Relaxed structures: Pmc21 ScAlN2(010) [wurtzite (10-10)] on I-43m Li3NbO4(110)

6 cells of ScAlN2(010) on 2 of Li3NbO4(110), with [20-1] along [001]; the film is strained by +2.7% and −2.2% in the plane and −0.2% along its normal. The learned potential PET-MAD placed the film on the substrate, for up to three pairs of terminations. DFT then relaxed up to 6 Å on each side of the interface, with the rest of the substrate held and the rest of the film rigid, and the same atoms of each slab alone.

The interface (48 Al, 72 Li, 96 N, 24 Nb, 96 O and 48 Sc atoms), relaxed in r2SCAN+rVV10:
384
Lattice="4.8263 6.8254 0 -9.6526 6.8254 0 0 0 53.76" pbc="T T F"
O -1.834 5.027 6.571
O -4.298 6.767 6.573
O 2.942 6.767 6.573
O -4.248 11.852 6.571
Li -2.736 3.428 6.783
Li -5.501 5.383 6.789
Li 1.738 5.383 6.789
Li -5.149 10.254 6.783
Nb -3.019 5.96 7.589
Nb -5.432 12.786 7.589
O -4.184 4.314 7.807
O -6.598 11.14 7.807
Li -0.711 4.368 8.047
Li -5.293 7.61 8.05
Li 1.947 7.61 8.05
Li -3.124 11.193 8.047
O -1.822 2.509 8.079
O -6.675 5.939 8.08
O 0.564 5.939 8.08
O -9.096 7.607 8.101
O -1.857 7.607 8.101
O -4.235 9.335 8.079
Li -7.689 9.596 8.242
Li -0.45 9.596 8.242
Nb -0.687 1.913 9.425
O 0.563 3.337 9.383
Li -3.118 3.368 9.429
Li -5.438 5.006 9.431
Li 1.801 5.006 9.431
O -1.857 5.27 9.414
Nb -7.617 6.813 9.424
O -4.063 6.83 9.415
Nb -0.377 6.813 9.424
O 3.177 6.83 9.415
O -6.689 8.466 9.385
O 0.55 8.466 9.385
Nb -3.1 8.739 9.425
Li -5.531 10.193 9.429
O -1.85 10.163 9.383
O -4.27 12.095 9.414
O -9.1 7.604 10.782
O -1.86 7.604 10.782
O -1.738 2.503 10.867
Li 1.899 2.685 10.874
O -4.17 4.341 10.855
O 3.07 4.341 10.855
O -6.712 6.02 10.868
O 0.528 6.02 10.868
O -4.151 9.328 10.867
Li -0.514 9.51 10.874
Li -0.517 4.251 11.056
Nb -3.09 5.869 11.074
Nb 4.149 5.868 11.074
Li -5.475 7.756 11.055
Li 1.764 7.756 11.055
Li -2.93 11.076 11.056
Li -2.925 3.306 12.282
Li -5.561 5.17 12.282
O -1.847 5.163 12.294
Li 1.679 5.17 12.282
O -4.17 6.805 12.294
O 3.07 6.805 12.294
Li -5.338 10.132 12.282
O -4.26 11.988 12.294
O 0.657 3.392 12.445
O -6.673 8.575 12.445
O 0.566 8.575 12.445
O -1.756 10.218 12.445
Li -0.734 1.757 12.458
Li -7.751 6.719 12.458
Li -0.512 6.719 12.458
Li -3.147 8.583 12.458
Nb 1.733 2.45 13.658
Li -0.655 4.345 13.711
Li -5.338 7.656 13.711
Li 1.902 7.656 13.711
Nb -0.68 9.276 13.658
Li -3.069 11.17 13.711
O 0.657 0.929 13.868
O -1.88 2.591 13.903
O -6.583 5.917 13.903
O 0.657 5.917 13.903
Li -2.925 6.102 13.896
Li 4.315 6.102 13.896
O -1.757 7.754 13.868
O -4.293 9.417 13.903
O -4.276 4.191 13.977
O 2.963 4.191 13.977
Li -0.655 1.549 15.325
Nb -2.785 3.413 15.325
O 0.762 3.413 15.325
O -1.88 5.055 15.325
Nb -5.507 5.338 15.325
Nb 1.733 5.337 15.325
Li -7.974 6.724 15.325
O -4.26 6.738 15.325
Li -0.734 6.724 15.325
O 2.979 6.738 15.325
Li -3.069 8.374 15.325
O -6.689 8.682 15.325
O 0.55 8.682 15.325
Nb -5.198 10.238 15.325
O -1.651 10.238 15.325
O -4.293 11.881 15.325
O -1.88 2.591 16.748
O -4.276 4.191 16.673
O 2.963 4.191 16.673
O -6.583 5.917 16.748
O 0.657 5.917 16.748
O -4.293 9.417 16.748
O 0.657 0.929 16.783
Li -2.925 6.102 16.755
Li 4.315 6.102 16.755
O -1.757 7.754 16.783
Li -0.655 4.345 16.939
Li -5.338 7.656 16.939
Li 1.902 7.656 16.939
Li -3.069 11.17 16.939
Nb 1.733 2.45 16.992
Nb -0.68 9.276 16.992
Li -0.734 1.757 18.193
O 0.657 3.392 18.205
Li -7.751 6.719 18.193
Li -0.512 6.719 18.193
O -6.673 8.575 18.205
Li -3.147 8.583 18.193
O 0.566 8.575 18.205
O -1.756 10.218 18.205
Li -2.925 3.306 18.369
Li -5.561 5.17 18.369
O -1.847 5.163 18.356
Li 1.679 5.17 18.369
O -4.17 6.805 18.356
O 3.07 6.805 18.356
Li -5.338 10.132 18.369
O -4.26 11.988 18.356
Nb -3.104 5.858 19.531
Li -0.496 4.188 19.647
Nb 4.152 5.877 19.627
Li 1.871 7.744 19.62
Li -2.978 11.137 19.612
Li -5.553 7.728 19.685
O -4.164 4.327 19.76
O 0.532 6.008 19.77
O -1.851 7.588 19.838
O -4.172 9.322 19.766
Li -0.481 9.519 19.769
O -1.672 2.525 19.864
O -6.706 6.026 19.896
Li -7.749 9.467 19.889
O -6.569 11.167 19.894
O -9.066 7.574 19.999
Li -5.516 4.937 21.125
O 3.084 6.905 21.123
Li -3.084 3.293 21.198
O -1.824 5.241 21.192
O -4.053 6.823 21.177
Nb -0.355 6.843 21.176
O 0.56 8.483 21.244
Nb -3.073 8.75 21.156
O -1.809 10.132 21.233
O -4.216 11.985 21.17
Nb -0.685 1.839 21.336
Li 1.912 5.177 21.303
Li -5.38 10.354 21.335
O 0.625 3.251 21.402
Nb -7.695 6.684 21.384
O -6.761 8.369 21.461
O -1.856 7.639 22.506
Li 1.895 7.665 22.496
Li -7.529 9.731 22.481
O -1.754 2.603 22.65
O 0.524 5.981 22.562
Li -5.376 7.658 22.64
O -4.163 9.261 22.585
Li -0.503 9.455 22.564
Li -3.247 11.08 22.648
O -4.049 4.254 22.687
Li -0.545 4.301 22.665
O -6.713 5.766 22.692
Nb -2.977 5.866 22.77
O -9.273 7.346 22.8
O 3.053 4.531 23.123
Li -5.325 5.121 23.65
Nb 4.109 5.922 23.843
O -4.294 6.646 23.896
Li -2.686 3.539 24.011
Li 1.448 5.345 24.058
O -1.828 5.446 24.119
O 2.599 7.123 24.067
Li -3.442 8.491 24.182
O -3.995 11.556 24.298
Sc -7.14 5.162 25.697
Sc -0.498 7.015 25.685
N -1.149 9.059 25.749
N 0.518 4.549 25.762
Sc 2.685 8.22 25.839
Sc 1.194 2.511 25.896
N -2.793 3.363 25.907
N 3.781 5.736 25.873
Sc -3.688 6.211 25.88
Sc -5.032 10.456 25.853
N -7.649 7.119 25.991
N -4.33 8.291 26.019
Al -4.567 3.272 26.624
Al -1.296 4.337 26.67
N -5.217 5.111 26.687
Al 1.926 5.443 26.757
N 1.227 7.215 26.839
Al -6.086 7.923 26.797
Al -2.739 9.052 26.815
N -0.359 1.66 26.887
N -1.879 6.17 26.872
Al -9.32 6.744 26.857
N -6.72 9.716 26.865
N -3.398 10.848 26.961
N -1.108 3.953 28.529
N 0.462 9.643 28.471
N 2.124 5.068 28.567
Al -5.323 5.555 28.576
N -5.916 7.35 28.555
Al 1.081 7.848 28.6
N -2.656 8.475 28.58
N -4.343 13.054 28.624
Al -0.503 2.18 28.671
Al -2.051 6.688 28.656
Al -6.887 10.137 28.678
Al -3.68 11.293 28.729
N -3.592 5.806 29.52
N 2.813 8.109 29.544
N 1.249 2.404 29.555
Sc -2.874 3.748 29.562
Sc 0.36 4.897 29.602
Sc 3.549 6.068 29.629
N -0.347 6.944 29.572
Sc -7.661 7.19 29.62
Sc -4.427 8.291 29.598
Sc -1.223 9.464 29.618
N -5.163 10.346 29.57
N -1.948 11.52 29.57
Sc -2.046 1.488 31.689
Sc 1.171 2.625 31.689
N -2.776 3.543 31.736
N 0.442 4.68 31.736
Sc -6.873 4.901 31.689
N 3.659 5.818 31.736
Sc -3.655 6.038 31.689
N -7.602 6.955 31.736
Sc -0.438 7.176 31.689
N -4.385 8.093 31.736
N -1.167 9.23 31.736
Sc -5.264 10.588 31.689
Al -4.494 3.298 32.647
Al -1.277 4.436 32.647
Al 1.941 5.573 32.647
Al -9.32 6.711 32.647
Al -6.103 7.848 32.647
Al -2.885 8.986 32.647
N -0.297 1.662 32.755
N -5.123 5.074 32.755
N -1.906 6.212 32.755
N 1.312 7.349 32.755
N -6.732 9.625 32.755
N -3.514 10.762 32.755
N -1.103 3.937 34.435
N 2.114 5.075 34.435
N -5.929 7.35 34.435
N -2.712 8.488 34.435
N 0.506 9.625 34.435
N -4.321 13.038 34.435
Al -0.472 2.16 34.544
Al -5.298 5.572 34.544
Al -2.081 6.71 34.544
Al 1.137 7.848 34.544
Al -6.907 10.123 34.544
Al -3.689 11.26 34.544
N 1.244 2.406 35.456
Sc -2.851 3.761 35.503
Sc 0.367 4.899 35.503
N -3.583 5.818 35.456
Sc 3.584 6.036 35.503
N -0.365 6.956 35.456
Sc -7.677 7.174 35.503
N 2.853 8.094 35.456
Sc -4.46 8.312 35.503
Sc -1.242 9.449 35.503
N -5.191 10.369 35.456
N -1.974 11.506 35.456
Sc -2.046 1.488 37.595
Sc 1.171 2.625 37.595
N -2.776 3.543 37.642
N 0.442 4.68 37.642
Sc -6.873 4.901 37.595
N 3.659 5.818 37.642
Sc -3.655 6.038 37.595
N -7.602 6.955 37.642
Sc -0.438 7.176 37.595
N -4.385 8.093 37.642
N -1.167 9.23 37.642
Sc -5.264 10.588 37.595
Al -4.494 3.298 38.554
Al -1.277 4.436 38.554
Al 1.941 5.573 38.554
Al -9.32 6.711 38.554
Al -6.103 7.848 38.554
Al -2.885 8.986 38.554
N -0.297 1.662 38.661
N -5.123 5.074 38.661
N -1.906 6.212 38.661
N 1.312 7.349 38.661
N -6.732 9.625 38.661
N -3.514 10.762 38.661
N -1.103 3.937 40.342
N 2.114 5.075 40.342
N -5.929 7.35 40.342
N -2.712 8.488 40.342
N 0.506 9.625 40.342
N -4.321 13.038 40.342
Al -0.472 2.16 40.45
Al -5.298 5.572 40.45
Al -2.081 6.71 40.45
Al 1.137 7.848 40.45
Al -6.907 10.123 40.45
Al -3.689 11.26 40.45
N 1.244 2.406 41.362
Sc -2.851 3.761 41.409
Sc 0.367 4.899 41.409
N -3.583 5.818 41.362
Sc 3.584 6.036 41.409
N -0.365 6.956 41.362
Sc -7.677 7.174 41.409
N 2.853 8.094 41.362
Sc -4.46 8.312 41.409
Sc -1.242 9.449 41.409
N -5.191 10.369 41.362
N -1.974 11.506 41.362
Sc -2.048 1.482 43.495
Sc 1.169 2.62 43.495
N -2.777 3.544 43.54
N 0.44 4.682 43.54
Sc -6.875 4.895 43.495
N 3.658 5.819 43.54
Sc -3.657 6.033 43.495
N -7.604 6.957 43.54
Sc -0.44 7.17 43.495
N -4.386 8.094 43.54
N -1.169 9.232 43.54
Sc -5.266 10.583 43.495
Al -4.501 3.3 44.427
Al -1.284 4.437 44.427
Al 1.934 5.575 44.427
Al -9.327 6.712 44.427
Al -6.11 7.85 44.427
Al -2.892 8.987 44.427
N -0.301 1.661 44.535
N -5.128 5.074 44.535
N -1.91 6.211 44.535
N 1.307 7.349 44.535
N -6.736 9.624 44.535
N -3.519 10.762 44.535
N -1.102 3.93 46.23
N 2.116 5.068 46.23
N -5.928 7.343 46.23
N -2.711 8.48 46.23
N 0.507 9.618 46.23
N -4.319 13.031 46.23
Al -0.46 2.117 46.365
Al -5.286 5.53 46.365
Al -2.069 6.667 46.365
Al 1.149 7.805 46.365
Al -6.895 10.08 46.365
Al -3.678 11.217 46.365
N 1.273 2.337 47.187
Sc -2.865 3.797 47.208
Sc 0.353 4.934 47.208
N -3.554 5.75 47.187
Sc 3.57 6.072 47.208
N -0.336 6.888 47.187
Sc -7.691 7.209 47.208
N 2.882 8.025 47.187
Sc -4.474 8.347 47.208
Sc -1.256 9.485 47.208
N -5.162 10.3 47.187
N -1.945 11.438 47.187

The strained slab of Pmc21 ScAlN2(010) [wurtzite (10-10)] alone (48 Al, 96 N and 48 Sc atoms), relaxed in r2SCAN+rVV10:
192
Lattice="4.8263 6.8254 0 -9.6526 6.8254 0 0 0 34.56" pbc="T T F"
Sc -2.04 1.517 6.6
Sc 1.178 2.654 6.601
N -2.728 3.463 6.641
N 0.49 4.6 6.641
Sc -6.866 4.928 6.601
N 3.708 5.736 6.641
Sc -3.648 6.067 6.601
N -7.554 6.875 6.641
Sc -0.431 7.205 6.601
N -4.337 8.014 6.642
N -1.119 9.151 6.641
Sc -5.257 10.615 6.602
Al -4.464 3.256 7.459
Al -1.247 4.394 7.459
Al 1.971 5.53 7.458
Al -9.291 6.667 7.458
Al -6.074 7.805 7.459
Al -2.855 8.943 7.46
N -0.28 1.656 7.59
N -5.105 5.069 7.591
N -1.888 6.207 7.59
N 1.33 7.344 7.59
N -6.715 9.619 7.59
N -3.496 10.757 7.591
N -1.085 3.935 9.285
N 2.133 5.073 9.285
N -5.911 7.348 9.286
N -2.693 8.485 9.286
N 0.524 9.623 9.286
N -4.302 13.036 9.285
Al -0.458 2.163 9.397
Al -5.284 5.576 9.398
Al -2.067 6.713 9.397
Al 1.151 7.851 9.397
Al -6.893 10.126 9.397
Al -3.675 11.264 9.398
N 1.269 2.398 10.285
Sc -2.832 3.758 10.332
Sc 0.385 4.896 10.331
N -3.557 5.811 10.285
Sc 3.603 6.034 10.331
N -0.34 6.949 10.284
Sc -7.659 7.171 10.331
N 2.878 8.086 10.284
Sc -4.441 8.309 10.332
Sc -1.223 9.446 10.332
N -5.166 10.361 10.285
N -1.949 11.499 10.285
Sc -2.026 1.483 12.418
Sc 1.192 2.621 12.418
Sc -6.852 4.896 12.418
Sc -3.635 6.034 12.418
Sc -0.417 7.171 12.418
Sc -5.243 10.584 12.418
N -2.755 3.538 12.466
N 0.462 4.676 12.466
N 3.68 5.813 12.466
N -7.582 6.951 12.466
N -4.364 8.088 12.466
N -1.147 9.226 12.466
Al -4.474 3.293 13.377
Al -1.256 4.431 13.377
Al 1.961 5.569 13.377
Al -9.3 6.706 13.377
Al -6.082 7.844 13.377
Al -2.865 8.981 13.377
N -0.276 1.657 13.485
N -5.103 5.07 13.485
N -1.885 6.207 13.485
N 1.332 7.345 13.485
N -6.711 9.62 13.485
N -3.494 10.758 13.485
N -1.083 3.933 15.165
N 2.135 5.07 15.165
N -5.909 7.345 15.165
N -2.691 8.483 15.165
N 0.526 9.62 15.165
N -4.3 13.033 15.165
Al -0.451 2.155 15.273
Al -5.278 5.568 15.273
Al -2.06 6.705 15.273
Al 1.157 7.843 15.273
Al -6.886 10.118 15.273
Al -3.669 11.256 15.273
N 1.264 2.401 16.186
Sc -2.83 3.757 16.233
Sc 0.387 4.894 16.233
N -3.562 5.814 16.186
Sc 3.605 6.032 16.233
N -0.344 6.951 16.186
Sc -7.657 7.169 16.233
N 2.873 8.089 16.186
Sc -4.439 8.307 16.233
Sc -1.221 9.444 16.233
N -5.171 10.364 16.186
N -1.953 11.502 16.186
Sc -2.026 1.483 18.324
Sc 1.192 2.621 18.324
Sc -6.852 4.896 18.324
Sc -3.635 6.034 18.324
Sc -0.417 7.171 18.324
Sc -5.243 10.584 18.324
N -2.755 3.538 18.372
N 0.462 4.676 18.372
N 3.68 5.813 18.372
N -7.582 6.951 18.372
N -4.364 8.088 18.372
N -1.147 9.226 18.372
Al -4.474 3.293 19.283
Al -1.256 4.431 19.283
Al 1.961 5.569 19.283
Al -9.3 6.706 19.283
Al -6.082 7.844 19.283
Al -2.865 8.981 19.283
N -0.276 1.657 19.391
N -5.103 5.07 19.391
N -1.885 6.207 19.391
N 1.332 7.345 19.391
N -6.711 9.62 19.391
N -3.494 10.758 19.391
N -1.083 3.933 21.071
N 2.135 5.07 21.071
N -5.909 7.345 21.071
N -2.691 8.483 21.071
N 0.526 9.62 21.071
N -4.3 13.033 21.071
Al -0.451 2.155 21.18
Al -5.278 5.568 21.18
Al -2.06 6.705 21.18
Al 1.157 7.843 21.18
Al -6.886 10.118 21.18
Al -3.669 11.256 21.18
N 1.264 2.401 22.092
Sc -2.83 3.757 22.139
Sc 0.387 4.894 22.139
N -3.562 5.814 22.092
Sc 3.605 6.032 22.139
N -0.344 6.951 22.092
Sc -7.657 7.169 22.139
N 2.873 8.089 22.092
Sc -4.439 8.307 22.139
Sc -1.221 9.444 22.139
N -5.171 10.364 22.092
N -1.953 11.502 22.092
Sc -2.028 1.478 24.224
Sc 1.19 2.615 24.224
Sc -6.854 4.891 24.224
Sc -3.637 6.028 24.224
Sc -0.419 7.166 24.224
Sc -5.245 10.578 24.224
N -2.757 3.539 24.27
N 0.461 4.677 24.27
N 3.678 5.814 24.27
N -7.583 6.952 24.27
N -4.365 8.09 24.27
N -1.148 9.227 24.27
Al -4.481 3.295 25.157
Al -1.263 4.433 25.157
Al 1.955 5.57 25.157
Al -9.307 6.708 25.157
Al -6.089 7.845 25.157
Al -2.872 8.983 25.157
N -0.281 1.657 25.265
N -5.107 5.069 25.265
N -1.89 6.207 25.265
N 1.328 7.344 25.265
N -6.716 9.619 25.265
N -3.498 10.757 25.265
N -1.081 3.926 26.959
N 2.136 5.063 26.959
N -5.908 7.338 26.959
N -2.69 8.476 26.959
N 0.527 9.613 26.959
N -4.299 13.026 26.959
Al -0.44 2.112 27.095
Al -5.266 5.525 27.095
Al -2.048 6.663 27.095
Al 1.169 7.8 27.095
Al -6.875 10.075 27.095
Al -3.657 11.213 27.095
N 1.293 2.333 27.916
Sc -2.844 3.792 27.938
Sc 0.373 4.93 27.938
N -3.533 5.745 27.916
Sc 3.591 6.067 27.938
N -0.316 6.883 27.916
Sc -7.671 7.205 27.938
N 2.902 8.021 27.916
Sc -4.453 8.342 27.938
Sc -1.236 9.48 27.938
N -5.142 10.296 27.916
N -1.924 11.433 27.916

The interface (48 Al, 72 Li, 96 N, 24 Nb, 96 O and 48 Sc atoms), relaxed in r2SCAN+rVV10:
384
Lattice="4.8263 6.8254 0 -9.6526 6.8254 0 0 0 53.76" pbc="T T F"
O -1.808 4.888 6.547
O -4.023 6.815 6.5
O 3.216 6.815 6.5
O -4.221 11.713 6.547
Li -0.569 1.458 6.647
Li -2.982 8.284 6.647
Li -2.768 3.32 6.761
Li -5.181 10.146 6.761
Nb -3.029 5.742 7.594
Nb -5.442 12.568 7.594
O -1.674 2.392 7.897
O -4.08 4.171 7.884
Li -0.544 4.406 7.92
Li -5.261 7.381 7.895
Li 1.978 7.381 7.895
O -4.087 9.217 7.897
O -6.493 10.997 7.884
Li -2.957 11.232 7.92
O -9.044 7.637 8
O -1.804 7.637 8
O -6.612 5.96 8.054
O 0.627 5.96 8.054
Li -7.675 9.55 8.222
Li -0.435 9.55 8.222
O 0.575 3.329 9.345
Li -5.417 4.974 9.324
Li 1.823 4.974 9.324
Nb -7.58 6.806 9.344
Nb -0.34 6.806 9.344
O -1.839 10.154 9.345
Nb -0.649 1.885 9.408
Li -3.123 3.282 9.43
O -1.812 5.27 9.366
O -4.027 6.784 9.351
O 3.213 6.784 9.351
O -6.655 8.459 9.369
O 0.585 8.459 9.369
Nb -3.062 8.711 9.408
Li -5.536 10.108 9.43
O -4.225 12.095 9.366
O 0.531 0.796 10.726
O -1.882 7.622 10.726
O -1.764 2.506 10.776
O -4.162 4.331 10.824
O -6.712 6.028 10.83
O 0.527 6.028 10.83
O -4.177 9.332 10.776
Li -7.74 9.507 10.832
Li -0.501 9.507 10.832
O -6.575 11.157 10.824
Li -0.5 4.287 10.985
Nb -3.096 5.862 11.024
Nb 4.143 5.862 11.024
Li -5.505 7.734 11
Li 1.735 7.734 11
Li -2.913 11.112 10.985
Li -2.925 3.306 12.23
Li -5.561 5.17 12.23
O -1.847 5.163 12.243
Li 1.679 5.17 12.23
O -4.17 6.805 12.243
O 3.07 6.805 12.243
Li -5.338 10.132 12.23
O -4.26 11.988 12.243
Li -0.734 1.757 12.406
O 0.657 3.392 12.394
Li -7.751 6.719 12.406
Li -0.512 6.719 12.406
O -6.673 8.575 12.394
Li -3.147 8.583 12.406
O 0.566 8.575 12.394
O -1.756 10.218 12.394
Nb 1.733 2.45 13.607
Nb -0.68 9.276 13.607
Li -0.655 4.345 13.66
Li -5.338 7.656 13.66
Li 1.902 7.656 13.66
Li -3.069 11.17 13.66
O 0.657 0.929 13.816
Li -2.925 6.102 13.844
Li 4.315 6.102 13.844
O -1.757 7.754 13.816
O -1.88 2.591 13.851
O -4.276 4.191 13.926
O 2.963 4.191 13.926
O -6.583 5.917 13.851
O 0.657 5.917 13.851
O -4.293 9.417 13.851
Li -0.655 1.549 15.274
Nb -2.785 3.413 15.274
O 0.762 3.413 15.274
O -1.88 5.055 15.274
Nb -5.507 5.338 15.274
Nb 1.733 5.337 15.274
Li -7.974 6.724 15.274
O -4.26 6.738 15.274
Li -0.734 6.724 15.274
O 2.979 6.738 15.274
Li -3.069 8.374 15.274
O -6.689 8.682 15.274
O 0.55 8.682 15.274
Nb -5.198 10.238 15.274
O -1.651 10.238 15.274
O -4.293 11.881 15.274
O -4.276 4.191 16.622
O 2.963 4.191 16.622
O 0.657 0.929 16.731
O -1.88 2.591 16.696
O -6.583 5.917 16.696
O 0.657 5.917 16.696
Li -2.925 6.102 16.703
Li 4.315 6.102 16.703
O -1.757 7.754 16.731
O -4.293 9.417 16.696
Nb 1.733 2.45 16.941
Li -0.655 4.345 16.888
Li -5.338 7.656 16.888
Li 1.902 7.656 16.888
Nb -0.68 9.276 16.941
Li -3.069 11.17 16.888
Li -0.734 1.757 18.141
Li -7.751 6.719 18.141
Li -0.512 6.719 18.141
Li -3.147 8.583 18.141
O 0.657 3.392 18.154
O -6.673 8.575 18.154
O 0.566 8.575 18.154
O -1.756 10.218 18.154
Li -2.925 3.306 18.317
Li -5.561 5.17 18.317
O -1.847 5.163 18.305
Li 1.679 5.17 18.317
O -4.17 6.805 18.305
O 3.07 6.805 18.305
Li -5.338 10.132 18.317
O -4.26 11.988 18.305
Nb -3.098 5.85 19.501
Li -2.927 11.081 19.545
Nb -5.495 12.697 19.53
Li -0.507 4.247 19.605
Li -5.474 7.749 19.564
Li 1.726 7.745 19.579
Li 1.888 2.7 19.734
O -4.171 4.325 19.712
O 3.075 4.352 19.739
O -4.169 9.335 19.743
Li -0.486 9.483 19.748
O -1.73 2.484 19.811
O -6.706 6.008 19.755
O 0.528 6.004 19.798
O -1.89 7.624 19.801
O 0.539 0.775 19.869
O -1.871 5.296 21.128
Nb -3.033 8.715 21.115
Li -5.508 10.143 21.096
Li -3.13 3.236 21.154
O 0.621 3.314 21.196
Li -5.488 4.956 21.201
Li 1.742 4.972 21.232
Nb -7.637 6.832 21.161
O -4.086 6.795 21.163
O 0.531 8.439 21.214
O -6.678 8.467 21.208
O -1.846 10.178 21.205
O -4.275 12.096 21.176
Nb -0.674 1.976 21.293
Nb -0.365 6.762 21.286
O 3.196 6.793 21.277
Li -7.693 9.581 22.382
O -1.864 7.649 22.488
Li -0.487 9.499 22.522
Li -3.079 11.191 22.46
O -1.838 2.504 22.595
O -4.104 4.188 22.622
O -6.768 6.018 22.604
O 0.603 6.018 22.641
Li -5.33 7.516 22.606
O -9.063 7.602 22.616
Li 1.882 7.656 22.585
O -4.133 9.227 22.572
O -6.547 11.092 22.683
Nb -3.105 5.743 22.766
Nb 4.024 5.899 22.966
Li -5.17 10.195 23.638
O -4.184 6.724 23.927
O -4.219 11.77 23.911
Li -0.112 4.708 24.01
O -1.843 5.372 24.046
O 3.03 6.99 24.039
Li -3.053 8.356 24.038
Li -2.773 3.345 24.086
Li -8.011 6.673 24.06
N -3.644 2.796 25.811
Sc -4.71 5.939 25.833
Sc -1.488 6.619 25.818
N -2.165 8.696 25.811
Sc -3.095 11.408 25.845
Sc 1.882 7.571 25.854
Sc 0.136 1.989 25.969
N -0.495 3.981 25.953
N -8.563 6.585 26.032
N -5.458 7.899 26.125
N 2.686 5.188 26.185
Sc -6.275 10.097 26.333
Al -0.595 9.635 26.63
Al -2.3 3.848 26.758
N -6.064 4.656 26.771
Al 0.907 4.941 26.877
N -2.951 5.694 26.883
Al 4.185 6.147 26.925
N 0.266 6.75 26.867
Al -3.792 8.635 26.858
N -1.319 1.092 27.018
Al -7.14 7.432 26.955
N -4.37 10.43 27.027
N -7.874 9.153 27.098
N -0.492 9.165 28.493
N -2.131 3.451 28.599
Al 0.119 7.363 28.647
N -3.67 8.018 28.614
N 1.056 4.602 28.729
Al -6.254 5.055 28.663
Al -3.08 6.218 28.693
N -6.892 6.826 28.677
N -5.288 12.556 28.739
Al -1.506 1.68 28.766
Al -4.619 10.813 28.838
Al 1.667 2.843 28.86
N -4.554 5.326 29.616
N -1.37 6.5 29.62
N 1.815 7.614 29.634
N -6.174 9.871 29.622
N 0.209 1.901 29.689
Sc -3.869 3.258 29.652
Sc -0.699 4.44 29.706
Sc 2.564 5.577 29.702
Sc -8.648 6.709 29.726
Sc -5.421 7.812 29.681
Sc -2.184 8.943 29.668
N -2.892 11 29.657
Sc 0.174 2.14 31.775
N -3.773 3.057 31.822
N -0.556 4.195 31.822
N 2.662 5.332 31.822
Sc -4.652 5.553 31.775
N -8.6 6.47 31.822
Sc -1.435 6.69 31.775
N -5.382 7.607 31.822
Sc 1.783 7.828 31.775
N -2.164 8.745 31.822
Sc -6.261 10.103 31.775
Sc -3.044 11.24 31.775
Al -2.274 3.95 32.734
Al 0.944 5.088 32.734
Al 4.161 6.225 32.734
Al -7.1 7.363 32.734
Al -3.883 8.5 32.734
Al -0.665 9.638 32.734
N -1.294 1.176 32.841
N -6.121 4.589 32.841
N -2.903 5.726 32.841
N 0.315 6.864 32.841
N -7.729 9.139 32.841
N -4.512 10.277 32.841
N -2.101 3.452 34.522
N 1.117 4.589 34.522
N -6.927 6.864 34.522
N -3.709 8.002 34.522
N -0.492 9.14 34.522
N -5.318 12.552 34.522
Al -1.469 1.674 34.63
Al 1.748 2.812 34.63
Al -6.296 5.087 34.63
Al -3.078 6.225 34.63
Al 0.139 7.362 34.63
Al -4.687 10.775 34.63
N 0.246 1.92 35.542
N -4.58 5.333 35.542
N -1.362 6.47 35.542
N 1.855 7.608 35.542
N -6.189 9.883 35.542
N -2.971 11.021 35.542
Sc -3.848 3.276 35.589
Sc -0.631 4.413 35.589
Sc 2.587 5.551 35.589
Sc -8.674 6.689 35.589
Sc -5.457 7.826 35.589
Sc -2.239 8.964 35.589
Sc 0.174 2.14 37.681
N -3.773 3.057 37.729
N -0.556 4.195 37.729
N 2.662 5.332 37.729
Sc -4.652 5.553 37.681
N -8.6 6.47 37.729
Sc -1.435 6.69 37.681
N -5.382 7.607 37.729
Sc 1.783 7.828 37.681
N -2.164 8.745 37.729
Sc -6.261 10.103 37.681
Sc -3.044 11.24 37.681
Al -2.274 3.95 38.64
Al 0.944 5.088 38.64
Al 4.161 6.225 38.64
Al -7.1 7.363 38.64
Al -3.883 8.5 38.64
Al -0.665 9.638 38.64
N -1.294 1.176 38.748
N -6.121 4.589 38.748
N -2.903 5.726 38.748
N 0.315 6.864 38.748
N -7.729 9.139 38.748
N -4.512 10.277 38.748
N -2.101 3.452 40.428
N 1.117 4.589 40.428
N -6.927 6.864 40.428
N -3.709 8.002 40.428
N -0.492 9.14 40.428
N -5.318 12.552 40.428
Al -1.469 1.674 40.536
Al 1.748 2.812 40.536
Al -6.296 5.087 40.536
Al -3.078 6.225 40.536
Al 0.139 7.362 40.536
Al -4.687 10.775 40.536
N 0.246 1.92 41.448
N -4.58 5.333 41.448
N -1.362 6.47 41.448
N 1.855 7.608 41.448
N -6.189 9.883 41.448
N -2.971 11.021 41.448
Sc -3.848 3.276 41.496
Sc -0.631 4.413 41.496
Sc 2.587 5.551 41.496
Sc -8.674 6.689 41.496
Sc -5.457 7.826 41.496
Sc -2.239 8.964 41.496
Sc 0.172 2.134 43.581
N -3.775 3.058 43.627
N -0.557 4.196 43.627
N 2.66 5.334 43.627
Sc -4.654 5.547 43.581
N -8.601 6.471 43.627
Sc -1.437 6.685 43.581
N -5.383 7.609 43.627
Sc 1.78 7.822 43.581
N -2.166 8.746 43.627
Sc -6.263 10.097 43.581
Sc -3.046 11.235 43.581
Al -2.281 3.952 44.513
Al 0.937 5.089 44.513
Al 4.154 6.227 44.513
Al -7.107 7.364 44.513
Al -3.89 8.502 44.513
Al -0.672 9.639 44.513
N -1.299 1.176 44.622
N -6.125 4.588 44.622
N -2.907 5.726 44.622
N 0.31 6.863 44.622
N -7.734 9.139 44.622
N -4.516 10.276 44.622
N -2.099 3.445 46.316
N 1.118 4.582 46.316
N -6.926 6.857 46.316
N -3.708 7.995 46.316
N -0.49 9.133 46.316
N -5.317 12.545 46.316
Al -1.458 1.631 46.452
Al 1.76 2.769 46.452
Al -6.284 5.044 46.452
Al -3.066 6.182 46.452
Al 0.151 7.319 46.452
Al -4.675 10.732 46.452
N 0.275 1.852 47.273
Sc -3.862 3.311 47.294
Sc -0.645 4.449 47.294
N -4.551 5.264 47.273
Sc 2.573 5.586 47.294
N -1.333 6.402 47.273
Sc -8.688 6.724 47.294
N 1.884 7.54 47.273
Sc -5.471 7.862 47.294
Sc -2.253 8.999 47.294
N -6.16 9.815 47.273
N -2.942 10.952 47.273
